Relaxed structures: Aea2 Si2CN4(100) on I41/a ZrGeO4(001)

2 cells of Si2CN4(100) on 3 of ZrGeO4(001), with [001] along [100]; the film is strained by +4.8% and +0.7% in the plane and −2.7% along its normal. The learned potential PET-MAD placed the film on the substrate, for up to three pairs of terminations. DFT then relaxed up to 6 Å on each side of the interface, with the rest of the substrate held and the rest of the film rigid, and the same atoms of each slab alone.

The interface (14 C, 21 Ge, 56 N, 84 O, 28 Si and 21 Zr atoms), relaxed in r2SCAN+rVV10:
224
Lattice="4.8685 0 0 0 14.6057 0 0 0 50.4" pbc="T T F"
O 1.043 1.234 7.072
O 3.822 3.633 7.072
O 1.043 6.102 7.072
O 3.822 8.502 7.072
O 1.043 10.971 7.072
O 3.822 13.37 7.072
Ge 0 4.867 7.806
Ge 0 9.735 7.806
Ge 0 14.604 7.806
Zr 2.433 2.433 8.033
Zr 2.433 7.302 8.033
Zr 2.433 12.17 8.033
O 3.622 0.885 8.744
O 1.246 3.982 8.743
O 3.622 5.753 8.744
O 1.246 8.851 8.743
O 3.622 10.622 8.744
O 1.246 13.719 8.743
O 1.318 1.591 9.773
O 3.55 3.276 9.773
O 1.318 6.46 9.773
O 3.55 8.145 9.773
O 1.318 11.328 9.773
O 3.55 13.014 9.773
Ge 0 2.434 10.598
Zr 2.434 4.867 10.588
Ge 0 7.303 10.598
Zr 2.434 9.736 10.588
Ge 0 12.171 10.598
Zr 2.434 14.604 10.588
O 4.026 1.128 11.449
O 0.843 3.741 11.448
O 4.026 5.996 11.449
O 0.843 8.609 11.448
O 4.026 10.865 11.449
O 0.843 13.478 11.448
O 1.594 1.137 12.371
O 3.275 3.732 12.371
O 1.594 6.005 12.371
O 3.275 8.6 12.371
O 1.594 10.874 12.371
O 3.275 13.469 12.371
Zr 0 0 13.239
Ge 2.434 2.434 13.239
Zr 0 4.869 13.239
Ge 2.434 7.303 13.239
Zr 0 9.737 13.239
Ge 2.434 12.171 13.239
O 3.732 1.594 14.107
O 1.137 3.274 14.107
O 3.732 6.463 14.107
O 1.137 8.143 14.107
O 3.732 11.331 14.107
O 1.137 13.012 14.107
O 1.137 0.84 15.009
O 3.732 4.028 15.009
O 1.137 5.709 15.009
O 3.732 8.897 15.009
O 1.137 10.577 15.009
O 3.732 13.765 15.009
Ge 2.434 0 15.877
Zr 0 2.434 15.877
Ge 2.434 4.869 15.877
Zr 0 7.303 15.877
Ge 2.434 9.737 15.877
Zr 0 12.171 15.877
O 3.275 1.297 16.745
O 1.594 3.571 16.745
O 3.275 6.166 16.745
O 1.594 8.44 16.745
O 3.275 11.034 16.745
O 1.594 13.308 16.745
O 0.84 1.297 17.647
O 4.028 3.571 17.647
O 0.84 6.166 17.647
O 4.028 8.44 17.647
O 0.84 11.034 17.647
O 4.028 13.308 17.647
Ge 0 0 18.515
Zr 2.434 2.434 18.515
Ge 0 4.869 18.515
Zr 2.434 7.303 18.515
Ge 0 9.737 18.515
Zr 2.434 12.171 18.515
O 3.571 0.84 19.383
O 1.297 4.028 19.383
O 3.571 5.709 19.383
O 1.297 8.897 19.383
O 3.571 10.577 19.383
O 1.297 13.765 19.383
O 1.337 1.598 20.35
O 3.545 3.265 20.322
O 1.277 6.446 20.273
O 3.559 8.171 20.277
O 1.295 11.318 20.29
O 3.594 13.023 20.313
Ge 4.864 7.331 21.111
Zr 2.509 0.007 21.166
Ge 0.003 2.445 21.162
Zr 2.36 4.848 21.169
Zr 2.44 9.743 21.178
Ge 0.006 12.139 21.178
O 3.917 6.074 21.931
O 4.112 1.089 21.992
O 0.752 3.779 22.012
O 0.858 8.604 21.975
O 0.933 13.445 21.97
O 3.98 10.899 22.058
O 1.527 6.015 22.912
O 1.486 10.924 22.945
O 3.306 8.616 23.012
O 3.343 13.4 23.02
O 3.186 3.675 23.147
O 1.724 1.241 23.271
Zr 4.684 5.035 23.672
Zr 0.169 14.555 23.703
Ge 2.408 7.295 23.8
Ge 2.305 12.219 23.829
Zr 0.063 9.68 23.866
Ge 2.766 2.332 24.265
O 1.138 8.15 24.59
O 4.059 1.228 24.737
O 3.582 6.363 24.686
O 1.153 13.141 24.743
O 3.289 11.093 24.785
O 0.453 3.754 24.978
N 2.593 2.888 26.012
N 0.333 10.205 25.963
Si 1.127 3.694 26.444
Si 3.76 11.008 26.395
N 3.681 12.63 26.927
N 1.207 5.309 27.005
C 1.124 6.517 27.15
C 3.51 13.818 27.116
Si 1.151 9.435 27.249
N 3.32 0.388 27.331
Si 3.487 2.108 27.282
N 1.038 7.707 27.34
N 2.804 9.929 27.379
N 0.257 2.592 27.455
N 2.706 2.768 28.704
N 0.349 10.064 28.694
Si 3.557 9.603 28.928
Si 1.054 2.285 28.971
N 0.902 0.634 29.434
C 3.378 6.732 29.449
N 3.395 7.947 29.387
N 3.327 5.519 29.525
N 0.908 12.81 29.532
C 0.923 14.023 29.478
Si 3.501 3.831 29.849
Si 1.097 11.12 29.853
N 0.304 3.416 30.049
N 2.774 10.714 30.029
N 2.76 3.419 31.369
N 0.326 10.722 31.369
Si 1.079 3.831 31.547
Si 3.513 11.134 31.547
N 0.87 5.526 31.876
N 3.304 12.829 31.876
C 0.889 6.73 32.028
C 3.324 14.033 32.028
N 3.302 0.632 32.177
N 0.868 7.934 32.177
Si 3.515 2.327 32.506
Si 1.08 9.63 32.506
N 0.325 2.74 32.685
N 2.76 10.042 32.685
N 2.759 2.743 34.017
N 0.325 10.045 34.017
Si 1.08 2.328 34.198
Si 3.515 9.63 34.198
N 0.866 0.632 34.529
N 3.301 7.935 34.529
C 3.319 6.731 34.68
C 0.885 14.034 34.68
N 3.302 5.528 34.834
N 0.868 12.831 34.834
Si 3.514 3.832 35.157
Si 1.079 11.135 35.157
N 0.326 3.421 35.334
N 2.76 10.724 35.334
N 2.76 3.419 36.671
N 0.326 10.722 36.671
Si 1.079 3.831 36.849
Si 3.513 11.134 36.849
N 0.87 5.526 37.178
N 3.304 12.829 37.178
C 0.889 6.73 37.33
C 3.324 14.033 37.33
N 3.302 0.632 37.479
N 0.868 7.934 37.479
Si 3.515 2.327 37.807
Si 1.08 9.63 37.807
N 0.325 2.74 37.987
N 2.76 10.042 37.987
N 2.753 2.749 39.317
N 0.319 10.051 39.317
Si 1.079 2.334 39.5
Si 3.513 9.637 39.5
N 0.881 0.64 39.861
N 3.315 7.943 39.861
C 3.339 6.733 39.994
C 0.904 14.036 39.994
N 3.32 5.523 40.136
N 0.886 12.826 40.136
Si 3.511 3.836 40.46
Si 1.076 11.139 40.46
N 0.316 3.397 40.65
N 2.751 10.7 40.65
N 2.752 3.332 41.975
N 0.318 10.635 41.975
Si 1.068 3.699 42.24
Si 3.503 11.002 42.24
N 0.972 5.443 42.514
N 3.407 12.746 42.514
N 3.293 0.566 42.636
C 0.954 6.64 42.587
N 0.859 7.868 42.636
C 3.389 13.943 42.587
Si 3.785 2.167 42.717
Si 1.351 9.47 42.717
N 0.327 2.675 43.332
N 2.761 9.978 43.332

The strained slab of Aea2 Si2CN4(100) alone (14 C, 56 N and 28 Si atoms), relaxed in r2SCAN+rVV10:
98
Lattice="4.8685 0 0 0 14.6057 0 0 0 30.72" pbc="T T F"
N 2.768 3.438 6.699
N 0.334 10.74 6.699
Si 1.362 3.973 7.298
Si 3.796 11.276 7.297
N 0.901 5.579 7.363
C 0.965 6.805 7.441
N 3.335 12.882 7.362
C 3.4 14.108 7.441
N 3.413 0.7 7.53
N 0.979 8.002 7.53
Si 3.517 2.437 7.803
Si 1.083 9.74 7.803
N 0.332 2.819 8.068
N 2.766 10.121 8.068
N 2.766 2.739 9.392
N 0.331 10.042 9.392
Si 1.092 2.303 9.576
Si 3.526 9.606 9.576
N 0.891 0.616 9.901
N 3.325 7.919 9.901
C 3.345 6.708 10.042
C 0.91 14.011 10.042
N 3.325 5.498 10.18
N 0.891 12.8 10.18
Si 3.526 3.804 10.536
Si 1.092 11.107 10.536
N 0.334 3.387 10.722
N 2.768 10.689 10.722
N 2.772 3.397 12.052
N 0.338 10.7 12.052
Si 1.092 3.809 12.229
Si 3.526 11.112 12.229
N 0.882 5.504 12.559
N 3.316 12.807 12.559
C 0.902 6.708 12.71
C 3.336 14.011 12.71
N 3.315 0.61 12.86
N 0.88 7.913 12.86
Si 3.527 2.305 13.188
Si 1.093 9.608 13.188
N 0.338 2.718 13.368
N 2.772 10.021 13.368
N 2.772 2.721 14.7
N 0.337 10.024 14.7
Si 1.093 2.306 14.881
Si 3.527 9.609 14.881
N 0.879 0.61 15.211
N 3.313 7.913 15.211
C 3.332 6.709 15.362
C 0.897 14.012 15.362
N 3.314 5.506 15.516
N 0.88 12.809 15.516
Si 3.526 3.81 15.839
Si 1.092 11.113 15.839
N 0.338 3.399 16.017
N 2.772 10.702 16.017
N 2.772 3.397 17.353
N 0.338 10.7 17.353
Si 1.092 3.809 17.531
Si 3.526 11.112 17.531
N 0.882 5.504 17.861
N 3.316 12.807 17.861
C 0.902 6.708 18.012
C 3.336 14.011 18.012
N 3.315 0.61 18.162
N 0.88 7.913 18.162
Si 3.527 2.305 18.49
Si 1.093 9.608 18.49
N 0.338 2.718 18.669
N 2.772 10.021 18.669
N 2.766 2.727 19.999
N 0.332 10.03 19.999
Si 1.091 2.312 20.183
Si 3.526 9.615 20.183
N 0.893 0.618 20.544
N 3.328 7.921 20.544
C 3.351 6.711 20.676
C 0.917 14.014 20.676
N 3.333 5.502 20.818
N 0.898 12.804 20.818
Si 3.523 3.814 21.142
Si 1.089 11.117 21.142
N 0.329 3.375 21.332
N 2.763 10.678 21.332
N 2.765 3.311 22.657
N 0.331 10.613 22.657
Si 1.081 3.678 22.922
Si 3.515 10.98 22.922
N 0.985 5.421 23.196
N 3.419 12.724 23.196
N 3.305 0.544 23.319
C 0.967 6.618 23.27
N 0.871 7.847 23.319
C 3.401 13.921 23.27
Si 3.798 2.145 23.4
Si 1.364 9.448 23.4
N 0.339 2.653 24.014
N 2.773 9.956 24.014
